Relaxed point defects in Ag2HfTeO6 (R3)

Each is one defect in a periodic cell, named by the atoms that it adds and removes. Nearby atoms may have rearranged, and its site needn't be the most stable one. Unless it was free, the lattice is the bulk crystal's, which may come from another functional.

Y in place of one Hf atom (Ag26Hf12O78Te13Y, charge -1), relaxed in r2SCAN:
130
Lattice="-2.7221 11.0012 5.4197 10.8883 -3.1432 5.4197 8.1662 7.858 -5.4197" pbc="T T T"
Hf 5.444 6.292 -3.12
Hf 10.876 6.285 -3.119
Hf 8.164 10.996 -3.123
O 3.387 3.254 -2.19
O 6.594 4.886 -2.159
O 9.072 6.008 -2.161
O 14.539 6.029 -2.19
O 6.108 7.992 -2.163
O 11.513 7.986 -2.158
O 9.304 9.571 -2.164
O 6.374 10.699 -2.158
O 6.561 14.299 -2.191
Ag 5.453 3.141 -0.99
Ag 13.597 7.869 -0.986
Ag 5.438 12.565 -0.988
Ag 8.162 7.867 -0.839
Ag 2.682 4.715 -0.014
Ag 13.618 4.692 -0.013
Ag 8.18 14.173 -0.017
Ag 8.167 4.809 0.051
Ag 5.516 9.387 0.057
Ag 10.803 9.385 0.053
O 9.774 1.812 1.026
O 7.14 2.846 1.043
O 12.606 2.785 1.025
O 4.81 4.723 1.038
O 10.353 4.715 1.031
O 1.541 6.549 1.017
O 12.551 6.523 1.048
O 4.344 7.535 1.025
O 2.118 9.49 1.023
O 13.014 9.481 1.047
O 4.334 11.252 1.044
O 9.796 11.332 1.026
O 7.129 12.328 1.045
O 12.598 12.282 1.027
O 10.337 14.248 1.023
O 2.123 0.04 1.062
O 4.302 1.801 1.05
O 1.684 2.826 1.062
O 15.755 4.765 1.066
O 6.963 6.507 1.098
O 17.945 6.54 1.061
O 9.929 7.497 1.101
O 15.331 7.545 1.056
O 7.599 9.57 1.091
O 4.85 14.222 1.054
O 7.043 15.98 1.066
O 4.412 16.99 1.063
Te 13.636 1.543 2.07
Te 2.703 1.558 2.101
Te 8.171 1.579 2.066
Te 10.94 6.233 2.093
Te -0.047 6.276 2.067
Te 5.361 6.263 2.087
Te 16.343 6.282 2.104
Te 2.72 10.991 2.067
Te 13.599 11.008 2.069
Te 8.186 11.076 2.086
Te 5.435 15.73 2.104
Te 10.896 15.759 2.071
Hf 5.423 3.121 2.266
Hf 10.918 3.105 2.265
Hf 2.665 7.848 2.257
Hf 13.63 7.857 2.275
Hf 5.434 12.592 2.273
Hf 10.905 12.626 2.264
Y 8.158 7.858 2.525
O 8.815 0.141 3.225
O 6.607 1.721 3.228
O 12.064 1.681 3.221
O 9.107 2.835 3.226
O 14.537 2.819 3.241
O 11.68 4.771 3.168
O 0.611 4.859 3.237
O 3.721 6.348 3.155
O 0.86 7.57 3.216
O 3.336 9.548 3.223
O 14.252 9.583 3.234
O 1.151 11.152 3.224
O 12.041 11.194 3.227
O 3.629 12.267 3.234
O 14.522 12.286 3.226
O 9.079 12.449 3.164
O 11.565 14.33 3.221
O 9.34 15.898 3.241
O 3.633 2.818 3.252
O 6 4.81 3.254
O 9.475 6.261 3.345
O 14.788 6.456 3.257
O 6.114 7.515 3.342
O 11.876 7.513 3.261
O 8.893 9.795 3.338
O 6.608 11.241 3.254
O 6.064 14.296 3.256
Ag 10.883 -0.014 4.427
Ag 2.69 4.673 4.431
Ag 8.079 4.662 4.377
Ag 13.656 4.709 4.429
Ag -0.014 9.439 4.428
Ag 10.973 9.392 4.384
Ag 5.428 9.525 4.384
Ag 8.144 14.187 4.432
Ag 13.623 14.151 4.43
Ag 8.147 1.563 5.39
Ag 5.404 6.294 5.391
Ag 10.894 6.255 5.398
Ag 2.717 11.013 5.39
Ag 8.186 11.031 5.392
Ag 13.619 11.001 5.392
O 9.815 4.385 6.442
O 4.326 8.165 6.444
O 10.344 11.031 6.444
O 10.277 1.599 6.464
O 7.04 3.402 6.452
O 7.58 6.351 6.461
O 9.764 8.113 6.461
O 7.146 9.123 6.463
O 12.587 9.118 6.455
O 1.683 9.156 6.468
O 4.865 11.06 6.451
O 12.524 12.824 6.466
Te 8.163 7.861 7.501
Hf 8.146 4.724 7.682
Hf 5.454 9.442 7.684
Hf 10.889 9.415 7.684
O 8.801 6.423 8.659
O 6.599 8.027 8.66
O 9.09 9.131 8.66
Ag 8.158 7.858 10.83

Sc in place of one Hf atom (Ag26Hf12O78ScTe13, charge -1), loosely relaxed in r2SCAN:
130
Lattice="-2.7221 11.0012 5.4197 10.8883 -3.1432 5.4197 8.1662 7.858 -5.4197" pbc="T T T"
Hf 5.446 6.29 -3.128
Hf 10.884 6.287 -3.128
Hf 8.168 10.998 -3.128
O 3.371 3.275 -2.177
O 6.597 4.876 -2.176
O 9.079 5.997 -2.181
O 14.532 5.997 -2.176
O 6.098 7.997 -2.182
O 11.533 7.99 -2.176
O 9.321 9.578 -2.182
O 6.369 10.707 -2.175
O 6.595 14.302 -2.177
Ag 5.449 3.148 -0.988
Ag 13.604 7.859 -0.986
Ag 5.448 12.567 -0.987
Ag 8.163 7.857 -0.912
Ag 2.726 4.718 -0.001
Ag 8.17 4.749 0.028
Ag 13.605 4.72 0
Ag 5.473 9.414 0.029
Ag 10.857 9.415 0.026
Ag 8.165 14.14 -0.001
O 4.324 1.824 1.048
O 9.776 1.819 1.048
O 7.138 2.829 1.049
O 12.592 2.826 1.045
O 10.335 4.745 1.035
O 1.594 6.543 1.043
O 7.034 6.52 1.036
O 4.385 7.537 1.034
O 9.892 7.548 1.038
O 15.313 7.549 1.05
O 2.131 9.485 1.047
O 7.575 9.508 1.036
O 13.036 9.483 1.049
O 4.324 11.265 1.048
O 9.779 11.293 1.036
O 12.593 12.273 1.05
O 4.861 14.204 1.048
O 10.312 14.208 1.045
O 2.141 0.046 1.051
O 1.693 2.833 1.053
O 4.85 4.754 1.061
O 15.755 4.766 1.053
O 12.514 6.539 1.064
O 17.944 6.547 1.052
O 7.136 12.284 1.063
O 7.05 15.977 1.053
O 4.414 16.982 1.052
Te 2.723 1.568 2.087
Te 8.168 1.568 2.083
Te 13.613 1.568 2.085
Te -0.005 6.286 2.084
Te 5.458 6.298 2.079
Te 10.872 6.294 2.081
Te 16.335 6.29 2.088
Te 2.718 11.001 2.083
Te 8.168 10.984 2.081
Te 13.613 11.005 2.083
Te 5.44 15.717 2.088
Te 10.89 15.721 2.086
Hf 5.44 3.146 2.285
Hf 10.895 3.148 2.279
Hf 2.722 7.85 2.277
Sc 8.166 7.858 2.302
Hf 13.61 7.854 2.287
Hf 5.448 12.575 2.285
Hf 10.881 12.577 2.279
O 8.811 0.132 3.244
O 6.602 1.723 3.239
O 12.051 1.725 3.242
O 3.639 2.837 3.249
O 9.092 2.839 3.241
O 14.534 2.843 3.244
O 11.563 4.839 3.221
O 0.639 4.851 3.244
O 3.852 6.425 3.218
O 14.778 6.448 3.25
O 0.913 7.56 3.241
O 3.357 9.565 3.24
O 14.261 9.573 3.241
O 1.152 11.163 3.244
O 12.05 11.17 3.242
O 3.635 12.279 3.24
O 9.082 12.31 3.22
O 14.536 12.28 3.244
O 6.081 14.289 3.249
O 11.534 14.289 3.244
O 9.325 15.881 3.245
O 6.068 4.835 3.25
O 9.353 6.406 3.252
O 6.315 7.556 3.25
O 11.834 7.553 3.253
O 8.828 9.612 3.252
O 6.595 11.186 3.25
Ag 10.891 0.001 4.424
Ag 2.726 4.713 4.422
Ag 8.162 4.748 4.387
Ag 13.611 4.719 4.42
Ag 0.001 9.427 4.424
Ag 5.476 9.413 4.388
Ag 10.859 9.409 4.384
Ag 8.163 14.142 4.422
Ag 13.609 14.145 4.425
Ag 10.887 -3.142 5.417
Ag 8.162 1.576 5.407
Ag 5.442 6.295 5.381
Ag 10.881 6.283 5.382
Ag 2.726 11.003 5.406
Ag 8.171 10.998 5.382
Ag 13.608 10.998 5.407
O 10.306 1.617 6.471
O 7.052 3.406 6.464
O 9.855 4.402 6.467
O 7.581 6.342 6.478
O 4.328 8.124 6.468
O 9.771 8.111 6.478
O 1.692 9.126 6.473
O 7.145 9.123 6.479
O 12.58 9.121 6.465
O 4.867 11.049 6.464
O 10.315 11.05 6.466
O 12.5 12.833 6.471
Te 8.166 7.858 7.514
Hf 8.163 4.714 7.696
Hf 5.444 9.433 7.697
Hf 10.891 9.428 7.695
O 8.807 6.418 8.67
O 6.598 8.023 8.67
O 9.093 9.133 8.669

Lu in place of one Hf atom (Ag12Hf5LuO36Te6, charge +1), loosely relaxed in r2SCAN:
60
Lattice="-2.7221 -7.858 5.4197 -8.1662 1.5716 5.4197 -8.1662 -1.5716 -5.4197" pbc="T T T"
Ag -8.179 -1.555 -5.341
O -9.718 -4.547 -2.234
O -7.318 -3.379 -2.232
O -10.228 -1.414 -2.196
O -4.86 -1.376 -2.191
Ag -13.539 -1.56 -1.069
Ag -7.961 -1.424 -1.075
Ag -10.847 -6.128 -0.886
Ag -8.043 -4.615 -0.083
Ag -13.591 -4.625 0.001
Ag -5.509 -0.163 0.092
O -9.2 -1.411 0.785
O -14.794 -2.731 0.93
O -11.963 -7.569 1.049
O -5.951 -4.745 1.041
O -3.806 -2.869 1.03
O -1.086 -1.846 0.974
O -3.304 0.074 1.025
O -14.229 0.157 1.016
O -9.141 -6.45 1.072
O -11.519 -4.591 1.094
O -9.383 -2.897 1.068
O -12.007 -1.846 1.083
O -6.447 -1.988 1.187
Te -16.363 -3.082 1.994
Te -13.574 -7.855 2.066
Te -8.164 -7.785 2.062
Te -5.361 -3.224 2.112
Te -11.078 -3.085 2.21
Hf -13.702 -1.479 2.249
Hf -5.427 -6.31 2.286
Hf -10.902 -6.226 2.264
Hf -2.723 -1.548 2.281
Lu -8.119 -1.753 2.667
O -7.48 0.241 3.013
O -4.53 -4.676 3.111
O -15.608 -4.489 3.122
O -15.161 -7.658 3.189
O -9.704 -7.584 3.233
O -12.685 -6.57 3.239
O -7.188 -6.577 3.243
O -10.359 -4.527 3.312
O -12.675 -2.972 3.256
O -4.468 -1.914 3.28
O -6.812 -3.3 3.395
O -10.189 -1.861 3.363
Ag -8.274 -4.867 4.404
Ag -13.648 -4.759 4.445
Ag -10.986 0.112 4.417
Ag -13.655 -7.847 5.368
Ag -10.988 -3.172 5.469
O -11.912 -5.267 6.383
O -6.383 -5.001 6.412
O -8.722 -3.037 6.362
O -14.699 -6.048 6.463
O -9.262 -5.951 6.464
Hf -8.015 -4.601 7.591
Te -10.741 -6.01 7.674
O -9.798 -4.791 8.724
O -12.314 -6.003 8.777

Lu in place of one Hf atom (Ag26Hf12LuO78Te13, charge -1), loosely relaxed in r2SCAN:
130
Lattice="-2.7221 11.0012 5.4197 10.8883 -3.1432 5.4197 8.1662 7.858 -5.4197" pbc="T T T"
Hf 5.441 6.293 -3.119
Hf 10.875 6.286 -3.118
Hf 8.163 10.998 -3.123
O 3.379 3.262 -2.181
O 6.591 4.884 -2.161
O 9.071 6.007 -2.162
O 14.533 6.021 -2.182
O 6.102 7.995 -2.164
O 11.516 7.987 -2.16
O 9.305 9.575 -2.165
O 6.37 10.704 -2.161
O 6.568 14.3 -2.183
Ag 5.448 3.145 -0.986
Ag 13.595 7.865 -0.981
Ag 5.44 12.567 -0.983
Ag 8.16 7.868 -0.868
Ag 2.688 4.717 -0.007
Ag 13.612 4.699 -0.005
Ag 8.169 4.787 0.045
Ag 5.494 9.396 0.048
Ag 10.818 9.403 0.044
Ag 8.174 14.167 -0.01
O 9.772 1.815 1.04
O 7.137 2.842 1.049
O 12.597 2.802 1.042
O 4.813 4.73 1.047
O 10.344 4.723 1.04
O 1.552 6.551 1.029
O 4.351 7.536 1.032
O 2.12 9.492 1.033
O 4.329 11.259 1.047
O 9.789 11.323 1.04
O 12.592 12.281 1.042
O 10.324 14.233 1.042
O 2.125 0.041 1.063
O 4.304 1.806 1.052
O 1.683 2.827 1.061
O 15.753 4.767 1.065
O 6.971 6.507 1.071
O 12.54 6.524 1.06
O 17.943 6.543 1.061
O 9.922 7.508 1.071
O 15.323 7.547 1.057
O 13.016 9.483 1.052
O 7.588 9.562 1.063
O 7.131 12.324 1.059
O 4.851 14.219 1.057
O 7.041 15.981 1.066
O 4.409 16.991 1.063
Te 2.704 1.561 2.099
Te 8.168 1.576 2.076
Te 13.626 1.552 2.08
Te -0.039 6.28 2.075
Te 5.381 6.269 2.088
Te 10.919 6.252 2.092
Te 16.34 6.285 2.102
Te 2.718 10.996 2.075
Te 13.598 11.008 2.079
Te 8.175 11.052 2.089
Te 5.433 15.73 2.103
Te 10.892 15.747 2.082
Hf 5.424 3.125 2.273
Hf 10.905 3.117 2.281
Hf 2.676 7.853 2.267
Hf 13.623 7.858 2.282
Hf 5.433 12.589 2.28
Hf 10.898 12.611 2.282
Lu 8.156 7.859 2.428
O 8.808 0.138 3.236
O 6.601 1.719 3.233
O 12.058 1.696 3.236
O 9.095 2.838 3.239
O 14.534 2.828 3.248
O 11.635 4.796 3.197
O 0.617 4.858 3.242
O 3.753 6.371 3.178
O 0.871 7.568 3.227
O 3.341 9.555 3.232
O 14.255 9.581 3.238
O 1.15 11.157 3.232
O 12.042 11.183 3.241
O 3.627 12.273 3.24
O 14.523 12.283 3.237
O 9.078 12.401 3.196
O 11.551 14.319 3.238
O 9.331 15.894 3.248
O 3.631 2.823 3.253
O 6.014 4.814 3.254
O 9.436 6.315 3.321
O 14.784 6.457 3.259
O 6.176 7.52 3.319
O 11.86 7.529 3.26
O 8.862 9.738 3.317
O 6.598 11.224 3.256
O 6.064 14.296 3.258
Ag 10.88 -0.011 4.428
Ag 2.698 4.685 4.436
Ag 8.094 4.697 4.383
Ag 13.64 4.714 4.427
Ag -0.013 9.438 4.43
Ag 10.931 9.392 4.389
Ag 5.445 9.492 4.388
Ag 8.146 14.175 4.435
Ag 13.619 14.15 4.433
Ag 8.148 1.57 5.399
Ag 5.413 6.294 5.391
Ag 10.883 6.265 5.398
Ag 2.718 11.007 5.398
Ag 8.177 11.02 5.395
Ag 13.613 11.002 5.402
O 10.283 1.606 6.469
O 7.039 3.404 6.461
O 9.822 4.39 6.453
O 7.575 6.348 6.471
O 4.323 8.149 6.457
O 9.765 8.113 6.471
O 1.682 9.145 6.474
O 7.142 9.124 6.472
O 12.582 9.122 6.463
O 10.33 11.04 6.456
O 4.863 11.057 6.46
O 12.512 12.83 6.471
Te 8.162 7.861 7.508
Hf 8.148 4.722 7.691
Hf 5.448 9.438 7.692
Hf 10.885 9.422 7.692
O 8.8 6.423 8.666
O 6.597 8.026 8.667
O 9.088 9.132 8.667
Ag 8.158 7.859 10.835

La in place of one Hf atom (Ag12Hf5LaO36Te6, charge -1), loosely relaxed in r2SCAN:
60
Lattice="-2.7221 -7.858 5.4197 -8.1662 1.5716 5.4197 -8.1662 -1.5716 -5.4197" pbc="T T T"
O -7.305 -3.355 -2.277
O -4.852 -1.476 -2.251
O -9.736 -4.511 -2.235
O -10.29 -1.43 -2.177
Ag -13.309 -1.532 -1.069
Ag -10.812 -6.271 -0.964
Ag -2.875 -1.336 -1.022
Ag -8.184 -1.615 -0.705
Ag -13.527 -4.652 0.026
Ag -8.228 -4.481 0.029
Ag -5.639 -0.254 0.024
Ag -10.625 -0.067 0.076
O -14.847 -2.75 0.863
O -14.216 0.107 0.949
O -11.431 -4.699 1.017
O -6.044 -4.717 1.019
O -3.875 -2.851 0.997
O -11.934 -1.875 0.996
O -1.112 -1.85 0.95
O -11.99 -7.632 1.074
O -9.15 -6.532 1.052
O -3.368 0.087 1.05
O -9.323 -2.889 1.327
O -6.501 -1.957 1.318
O -8.617 -0.005 1.25
Te -8.149 -7.864 2.022
Te -16.377 -3.069 1.995
Te -13.618 -7.838 2.083
Te -5.401 -3.255 2.122
Te -11.007 -3.161 2.128
Hf -13.679 -1.555 2.143
Hf -5.373 -6.361 2.159
Hf -2.766 -1.555 2.228
Hf -10.881 -6.304 2.279
O -4.52 -4.722 3.032
O -12.745 -3.161 3.004
O -15.697 -4.499 3.109
O -9.694 -7.699 3.216
O -15.189 -7.577 3.18
O -7.15 -6.669 3.181
La -8.177 -1.596 3.166
O -12.675 -6.605 3.256
O -10.399 -4.616 3.317
O -4.452 -1.973 3.293
O -7.255 0.535 3.436
O -6.748 -3.408 3.493
O -10.479 -1.901 3.477
Ag -8.281 -4.984 4.314
Ag -13.691 -4.762 4.4
Ag -2.754 -7.742 5.35
Ag -11.012 -3.197 5.459
O -11.894 -5.161 6.325
O -8.703 -2.99 6.283
O -14.708 -6.102 6.383
O -9.191 -6.038 6.368
O -6.382 -4.994 6.397
Te -10.778 -6.253 7.477
Hf -8.122 -4.618 7.514
O -9.959 -4.743 8.388
O -12.369 -6.098 8.631
